Relaxed surfaces of Ta3C2Au2 (R-3m)

Miller indices refer to the conventional cell with roughly a = 3.1 Å, c = 70.1 Å. A slab's termination, or an adsorbate's site, needn't be the most stable one. Unless it was free, the lattice is the bulk crystal's, which may come from another functional.

A (0001) slab (4 Au, 4 C and 6 Ta atoms), relaxed in r2SCAN with the first 8 atoms held:
14
Lattice="3.1277 0 0 -1.5638 2.7087 0 0 0 35.9982" pbc="T T F"
Ta 1.564 0.903 12.082
Au 0 0 14.257
Au 0 1.806 16.527
Ta 1.564 0.903 18.721
C 0 1.806 19.922
Ta 0 0 21.202
C 1.564 0.903 22.538
Ta 0 1.806 23.873
Au 0 0 7.474
Ta 0 1.806 9.628
C 0 0 10.857
C 0 0 25.156
Ta 1.564 0.903 26.355
Au 0 0 28.532

A (01-12) slab (16 Au, 16 C and 24 Ta atoms), relaxed in r2SCAN:
56
Lattice="3.1277 0 0 0 23.4374 0 0 0 27.8149" pbc="T T F"
Ta 0 3.895 7.794
C 1.564 2.579 8.259
Au 1.564 6.039 8.663
Ta 0 1.315 9.258
Ta 1.564 12.933 9.359
Au 0 8.149 9.772
C 0 11.548 9.765
C 1.564 23.331 9.838
Ta 1.564 3.713 10.241
Au 0 15.061 10.186
Ta 1.564 10.307 10.612
Ta 0 22.082 10.737
C 0 2.407 11.057
Au 1.564 17.168 11.286
C 1.564 20.592 11.301
Au 0 5.724 11.427
Ta 0 12.668 11.756
Ta 1.564 1.082 11.861
Ta 0 19.353 12.061
Au 1.564 7.943 12.33
C 0 23.06 12.54
C 1.564 11.321 12.551
Au 1.564 14.687 12.909
Ta 0 3.391 12.988
Ta 0 10.042 13.351
Ta 1.564 21.661 13.372
C 1.564 2.151 13.799
Au 0 16.898 13.806
Au 1.564 5.495 14.009
C 0 20.243 14.015
Ta 0 0.733 14.443
Ta 1.564 12.352 14.463
Ta 1.564 19.003 14.827
Au 0 7.707 14.905
C 0 11.073 15.264
C 1.564 22.771 15.275
Au 0 14.451 15.485
Ta 1.564 3.041 15.754
Ta 0 21.312 15.954
Ta 1.564 9.726 16.058
Au 1.564 16.67 16.388
C 0 1.802 16.514
Au 0 5.226 16.529
C 1.564 19.987 16.758
Ta 1.564 0.312 17.078
Ta 0 12.087 17.203
Au 1.564 7.333 17.629
Ta 0 18.681 17.574
C 1.564 10.845 18.05
Au 1.564 14.245 18.042
C 0 22.5 17.977
Ta 0 9.461 18.456
Ta 1.564 21.079 18.557
Au 0 16.355 19.152
C 0 19.814 19.556
Ta 1.564 18.499 20.021

A (01-18) slab (16 Au, 16 C and 24 Ta atoms), relaxed in r2SCAN:
56
Lattice="3.1277 0 0 0 24.4586 0 0 0 25.5848" pbc="T T F"
Ta 0 3.547 7.686
C 1.564 2.174 7.9
Au 1.564 8.145 8.088
Ta 0 0.746 8.628
Ta 0 12.802 8.669
C 1.564 11.374 8.814
Au 1.564 5.491 8.863
C 1.564 23.696 8.9
Au 1.564 17.441 9.027
Ta 0 9.997 9.392
Ta 0 22.295 9.523
Au 1.564 14.765 9.746
C 1.564 20.722 9.768
Ta 1.564 2.901 10.076
Ta 0 19.352 10.246
C 0 1.459 10.612
Au 0 7.328 10.554
Ta 1.564 12.088 10.995
Ta 1.564 24.453 11.122
Au 0 16.568 11.418
C 0 10.614 11.5
C 0 22.882 11.489
Au 0 4.654 11.624
Ta 1.564 9.187 12.016
Ta 1.564 21.333 12.013
C 0 19.809 12.351
Au 0 13.882 12.496
Ta 0 2.039 12.696
Ta 1.564 18.42 12.888
Au 1.564 6.577 13.089
C 1.564 0.65 13.234
Ta 0 11.272 13.569
Ta 0 23.584 13.572
Au 1.564 15.805 13.961
C 1.564 9.845 14.085
C 1.564 22.036 14.096
Au 1.564 3.891 14.166
Ta 0 20.464 14.463
Ta 0 8.371 14.59
Au 1.564 13.131 15.03
C 1.564 19 14.973
Ta 1.564 1.107 15.339
Ta 0 17.558 15.509
Au 0 5.694 15.839
C 0 24.195 15.817
Ta 1.564 22.622 16.062
Ta 1.564 10.462 16.193
Au 0 3.018 16.557
Au 0 14.968 16.722
C 0 21.221 16.685
C 0 9.085 16.771
Ta 1.564 7.657 16.915
Ta 1.564 19.713 16.957
Au 0 12.314 17.497
C 0 18.285 17.684
Ta 1.564 16.912 17.899

A (0 1 -1 20) slab (20 Au, 20 C and 30 Ta atoms), relaxed in r2SCAN:
70
Lattice="3.1277 0 0 0 29.5319 0 0 0 23.8545" pbc="T T F"
C 1.564 24.468 7.383
C 1.564 12.823 7.543
Au 0 20.179 7.518
Ta 0 23.055 7.534
Au 0 17.004 7.626
C 1.564 27.612 7.618
C 1.564 1.221 7.701
Au 0 8.539 7.732
Ta 0 26.064 7.717
Au 0 5.411 7.777
Ta 0 11.369 7.768
Ta 0 14.253 7.878
Ta 0 29.136 7.879
Ta 0 2.607 7.959
Ta 1.564 21.285 9.541
Au 1.564 18.447 9.579
C 0 22.784 9.628
Ta 1.564 24.342 9.712
Au 1.564 6.816 9.761
Ta 1.564 9.647 9.76
Au 1.564 15.537 9.794
C 0 25.971 9.792
Au 1.564 3.918 9.864
C 0 11.177 9.868
Ta 1.564 12.735 9.888
Ta 1.564 1.126 9.99
Ta 1.564 27.559 9.955
C 0 29.113 9.985
Ta 0 19.609 11.696
C 1.564 21.1 11.706
Ta 0 7.991 11.843
Au 0 16.803 11.798
Ta 0 22.69 11.82
Au 0 5.171 11.907
C 1.564 9.516 11.927
Au 0 13.862 11.948
C 1.564 24.282 11.927
Ta 0 11.041 12.011
Ta 0 25.875 12.035
Au 0 2.23 12.056
C 1.564 27.465 12.149
Ta 0 28.955 12.158
Ta 1.564 17.907 13.865
C 0 19.451 13.87
Ta 1.564 21.006 13.9
Ta 1.564 6.297 13.967
C 0 7.856 13.987
Au 1.564 15.115 13.991
Au 1.564 3.495 14.06
Ta 1.564 9.386 14.094
Au 1.564 12.217 14.093
C 0 22.594 14.062
Ta 1.564 24.223 14.142
C 0 25.781 14.227
Au 1.564 0.586 14.275
Ta 1.564 27.28 14.314
Ta 0 16.426 15.895
Ta 0 4.78 15.977
Ta 0 19.429 15.976
Ta 0 7.664 16.086
Au 0 10.494 16.123
Au 0 13.622 16.078
Ta 0 22.501 16.137
Au 0 2.029 16.229
C 1.564 17.812 16.154
C 1.564 20.953 16.237
C 1.564 6.21 16.311
Ta 0 25.51 16.321
Au 0 28.386 16.336
C 1.564 24.097 16.472

A (01-15) slab (16 Au, 16 C and 24 Ta atoms), relaxed in r2SCAN with the first 25 atoms held:
56
Lattice="3.1277 0 0 1.5638 23.7998 0 0 0 26.7972" pbc="T T F"
Ta 1.564 19.024 11.321
Ta 1.564 0.455 11.412
Au 3.128 5.216 11.412
Ta 1.564 9.752 11.369
Au 3.128 14.471 11.361
C 1.564 22.772 12.045
Au 1.564 7.273 12.729
Ta 3.128 11.992 12.721
Au 1.564 16.528 12.678
Ta 3.128 21.29 12.678
Ta 3.128 2.72 12.769
C 1.564 19.862 13.322
C 1.564 1.369 13.427
C 1.564 10.615 13.375
Ta 3.128 9.238 14.028
Au 1.564 13.957 14.02
Ta 3.128 18.511 13.98
Au 1.564 4.703 14.072
Ta 1.564 23.741 14.071
C 3.128 22.258 14.704
Au 3.128 16.014 15.337
Ta 1.564 20.776 15.338
Ta 1.564 2.206 15.428
Au 3.128 6.76 15.389
Ta 1.564 11.479 15.381
Ta 3.128 3.653 7.686
C 1.564 2.289 8.016
Au 1.564 5.726 8.767
Ta 3.128 0.923 8.878
C 3.128 23.232 9.338
Ta 1.564 3.244 10.089
Au 3.128 7.765 10.129
Ta 1.564 21.901 10.144
Au 3.128 17.031 10.207
Ta 1.564 12.467 10.326
C 3.128 11.067 10.636
C 3.128 20.36 10.619
C 3.128 1.868 10.764
C 3.128 10.107 16.031
C 3.128 19.364 15.988
C 3.128 0.879 16.133
Au 3.128 4.182 16.639
Au 3.128 13.478 16.639
Ta 3.128 23.138 16.604
Ta 1.564 8.688 16.679
Ta 1.564 17.994 16.668
C 1.564 21.809 17.405
Ta 3.128 20.324 17.87
Au 1.564 6.141 18.011
Ta 3.128 10.913 18.072
Au 1.564 15.544 18.145
C 1.564 18.974 18.739
C 1.564 9.592 18.781
Ta 3.128 8.177 19.042
Au 1.564 12.931 19.118
Ta 3.128 17.622 19.102

A (0 1 -1 11) slab (20 Au, 20 C and 30 Ta atoms), relaxed in r2SCAN with the first 28 atoms held:
70
Lattice="3.1277 0 0 1.5638 25.3907 0 0 0 28.449" pbc="T T F"
Ta 1.564 11.53 11.838
Ta 3.128 18.699 11.942
C 3.128 10.047 12.189
Ta 3.128 1.394 12.436
Ta 1.564 8.563 12.54
Au 3.128 15.974 12.746
C 3.128 25.325 12.797
Ta 1.564 23.794 13.127
Au 1.564 5.855 13.351
C 3.128 22.212 13.435
Au 3.128 13.179 13.52
Ta 1.564 20.63 13.744
Au 1.564 3.06 14.125
C 3.128 19.099 14.074
Ta 3.128 10.47 14.331
Ta 1.564 17.64 14.435
C 1.564 8.987 14.682
Ta 1.564 0.334 14.929
Ta 3.128 7.504 15.033
Au 1.564 14.915 15.239
C 1.564 24.266 15.289
Ta 3.128 22.735 15.62
Au 3.128 4.795 15.843
C 1.564 21.153 15.928
Au 1.564 12.12 16.013
Ta 3.128 19.571 16.237
Au 3.128 2 16.618
C 1.564 18.04 16.567
Ta 3.128 3.329 7.623
C 1.564 1.93 7.696
Ta 3.128 0.423 8.271
C 3.128 24.278 8.405
Au 1.564 7.905 8.551
Ta 1.564 22.819 8.909
Au 1.564 5.165 8.985
C 3.128 21.194 8.998
Ta 1.564 19.877 9.527
C 1.564 11.079 9.594
Ta 3.128 12.518 9.623
Ta 1.564 2.459 9.919
Ta 3.128 9.642 10.013
Au 1.564 17.121 10.231
C 3.128 0.969 10.302
Ta 3.128 24.846 10.679
Au 3.128 6.856 10.899
Au 1.564 14.382 10.887
C 1.564 23.28 10.942
Ta 3.128 21.69 11.283
Au 3.128 4.09 11.631
C 1.564 20.161 11.614
Ta 1.564 9.421 16.816
Ta 3.128 16.56 16.941
C 3.128 7.961 17.175
Ta 1.564 6.449 17.512
Ta 1.564 24.551 17.478
Au 3.128 13.885 17.706
C 3.128 23.141 17.866
Ta 1.564 21.553 17.983
Au 3.128 11.145 18.437
Au 1.564 3.679 18.459
C 3.128 20.09 18.485
Ta 1.564 18.546 18.617
Au 1.564 0.939 18.899
C 3.128 17.028 19.183
Ta 3.128 8.381 19.339
Ta 1.564 15.619 19.265
Ta 3.128 5.516 19.761
C 1.564 6.951 19.768
Au 1.564 13.003 20.102
Au 1.564 10.156 20.769

A (10-11) slab (16 Au, 16 C and 24 Ta atoms), relaxed in r2SCAN with the first 27 atoms held:
56
Lattice="3.1277 0 0 -1.5638 23.3851 0 0 0 28.728" pbc="T T F"
Au 1.564 8.448 11.789
Ta 1.564 1.508 12.057
C 0 20.946 12.209
Au 0 17.553 12.341
Ta 0 10.657 12.607
Ta 0 4.023 12.863
C 0 0.209 13.011
Ta 1.564 19.78 13.158
Ta 1.564 13.146 13.414
Au 1.564 6.25 13.681
C 1.564 2.857 13.812
Ta 0 22.295 13.964
Au 0 15.355 14.233
C 0 11.954 14.364
Au 0 8.553 14.495
Ta 0 1.613 14.764
C 1.564 21.051 14.916
Au 1.564 17.658 15.047
Ta 1.564 10.762 15.314
Ta 1.564 4.128 15.57
C 1.564 0.314 15.717
Ta 0 19.885 15.865
Ta 0 13.251 16.121
Au 0 6.355 16.387
C 0 2.962 16.519
Ta 1.564 22.4 16.671
Au 1.564 15.46 16.939
Ta 0 3.725 7.694
C 1.564 2.495 8.341
Au 1.564 5.948 8.288
Ta 0 1.381 9.499
Ta 1.564 3.927 10.149
C 1.564 0.031 10.275
Au 0 6.194 10.944
Ta 0 13.086 10.999
C 0 2.746 11.116
Ta 1.564 22.315 11.363
Au 1.564 15.31 11.525
C 1.564 11.77 11.594
C 1.564 12.062 17.054
Au 1.564 8.569 17.18
Ta 1.564 1.591 17.368
C 0 21.175 17.621
Au 0 17.781 17.689
Ta 0 10.813 17.981
C 0 0.478 18.457
Ta 1.564 19.984 18.584
Ta 1.564 13.297 18.871
Ta 0 22.517 19.247
Au 0 15.547 19.529
Au 0 8.656 19.777
C 0 12.158 19.845
Ta 1.564 10.827 20.404
Au 1.564 17.845 20.403
C 1.564 21.373 20.393
Ta 0 20.112 21.014

A (20-25) slab (32 Au, 32 C and 48 Ta atoms), relaxed in r2SCAN with the first 68 atoms held:
112
Lattice="3.1277 0 0 -1.5638 46.9529 0 0 0 30.4626" pbc="T T F"
C 1.564 23.867 11.861
Ta 1.564 1.763 12.182
Au 0 29.937 12.182
Au 1.564 39.058 12.208
C 0 26.557 12.508
C 1.564 35.67 12.535
C 0 44.784 12.562
Ta 0 4.32 12.842
Ta 1.564 13.46 12.866
Ta 0 22.625 12.888
Au 1.564 32.283 12.862
Au 0 41.404 12.888
C 0 0.521 13.209
Au 1.564 6.59 13.53
Ta 1.564 25.37 13.53
Au 0 15.712 13.556
Ta 0 34.535 13.552
Ta 1.564 43.674 13.576
C 1.564 3.211 13.856
C 0 12.324 13.883
C 1.564 21.438 13.91
Au 0 8.936 14.211
Au 1.564 18.058 14.236
Ta 0 27.927 14.19
Ta 1.564 37.066 14.215
Ta 0 46.232 14.236
C 0 24.128 14.557
Ta 0 2.023 14.878
Ta 1.564 11.189 14.9
Ta 0 20.328 14.924
Au 1.564 30.197 14.878
Au 0 39.319 14.904
C 1.564 26.817 15.205
C 0 35.931 15.231
C 1.564 45.044 15.258
Ta 1.564 4.581 15.538
Ta 0 13.72 15.563
Ta 1.564 22.885 15.584
Au 0 32.543 15.559
Au 1.564 41.665 15.585
C 1.564 0.781 15.905
Au 0 6.851 16.226
Ta 0 25.63 16.226
Ta 1.564 34.795 16.248
Au 1.564 15.973 16.252
Ta 0 43.935 16.272
C 0 3.471 16.553
C 1.564 12.585 16.579
C 0 21.698 16.606
Au 1.564 9.197 16.907
Au 0 18.318 16.933
Ta 1.564 28.187 16.886
Ta 0 37.327 16.911
Ta 1.564 46.492 16.932
C 1.564 24.388 17.253
Ta 1.564 2.284 17.574
Ta 0 11.449 17.596
Ta 1.564 20.589 17.62
Au 0 30.458 17.574
Au 1.564 39.579 17.6
C 0 27.078 17.901
C 1.564 36.191 17.927
C 0 45.305 17.954
Ta 1.564 13.981 18.259
Ta 0 23.146 18.28
Au 1.564 32.803 18.255
Au 0 41.925 18.281
C 0 1.042 18.601
Ta 0 3.667 7.683
Au 1.564 5.928 8.115
C 1.564 2.483 8.405
Ta 0 27.352 9.031
Au 1.564 29.603 9.511
Ta 0 1.457 9.641
C 1.564 26.16 9.746
Ta 1.564 4.038 10.106
C 1.564 0.165 10.491
Au 0 6.274 10.822
Ta 0 25.122 10.973
C 0 2.941 11.162
Ta 1.564 27.677 11.472
Ta 1.564 46.098 11.638
Ta 0 36.868 11.787
Ta 1.564 25.756 18.83
Au 0 16.226 18.921
Ta 0 35.029 18.94
Ta 1.564 44.177 18.996
C 0 12.846 19.27
C 1.564 21.975 19.3
Au 0 9.412 19.527
Ta 0 46.728 19.499
Au 1.564 18.591 19.56
Ta 1.564 37.55 19.661
C 0 24.712 19.98
Au 0 39.816 20.214
Ta 1.564 11.657 20.277
Ta 0 20.844 20.329
C 0 36.481 20.714
C 1.564 45.67 20.715
Ta 1.564 23.411 20.844
Au 0 32.984 20.875
Ta 0 14.201 20.998
Au 1.564 42.159 20.957
Ta 1.564 35.192 21.36
Ta 0 44.454 21.42
Au 1.564 16.479 21.521
C 1.564 13.127 22.044
C 0 22.337 22.053
Au 1.564 9.626 22.176
Au 0 18.817 22.266
Ta 0 11.837 22.684
Ta 1.564 21.114 22.746
